Relaxed crystal structures

Nd2TeS2 (P-3m1), relaxed in r2SCAN:
{"group": "P-3m1", "cell": {"a": 4.649, "c": 7.786}, "sites": [["Nd", "2d", "1/3", "2/3", 0.2672], ["Te", "1a", 0, 0, 0], ["S", "2d", "1/3", "2/3", 0.6354]]}

Ho2TeS2 (Immm), relaxed in r2SCAN:
{"group": "Immm", "cell": {"a": 4.161, "b": 5.321, "c": 13.377}, "sites": [["Ho", "4i", 0, 0, 0.1667], ["Te", "2b", 0, 0.5, 0.5], ["S", "4j", 0.5, 0, 0.297]]}

Ho2TeS2 (P-3m1), relaxed in r2SCAN:
{"group": "P-3m1", "cell": {"a": 4.446, "c": 7.621}, "sites": [["Ho", "2d", "1/3", "2/3", 0.2689], ["Te", "1a", 0, 0, 0], ["S", "2d", "1/3", "2/3", 0.6342]]}

AcTe2S (Cmcm), relaxed in r2SCAN:
{"group": "Cmcm", "cell": {"a": 4.349, "b": 26.495, "c": 4.332}, "sites": [["Ac", "4c", 0, 0.1811, 0.25], ["Te", "4c", 0, 0.5752, 0.25], ["Te", "4c", 0, 0.9249, 0.25], ["S", "4c", 0, 0.2948, 0.25]]}

Ac2S3 (Pnma), relaxed in r2SCAN:
{"group": "Pnma", "cell": {"a": 7.852, "b": 4.321, "c": 16.467}, "sites": [["Ac", "4c", 0.7649, 0.25, 0.5449], ["Ac", "4c", 0.1498, 0.25, 0.2034], ["S", "4c", 0.011, 0.25, 0.3898], ["S", "4c", 0.1297, 0.75, 0.066], ["S", "4c", 0.8565, 0.75, 0.2193]]}
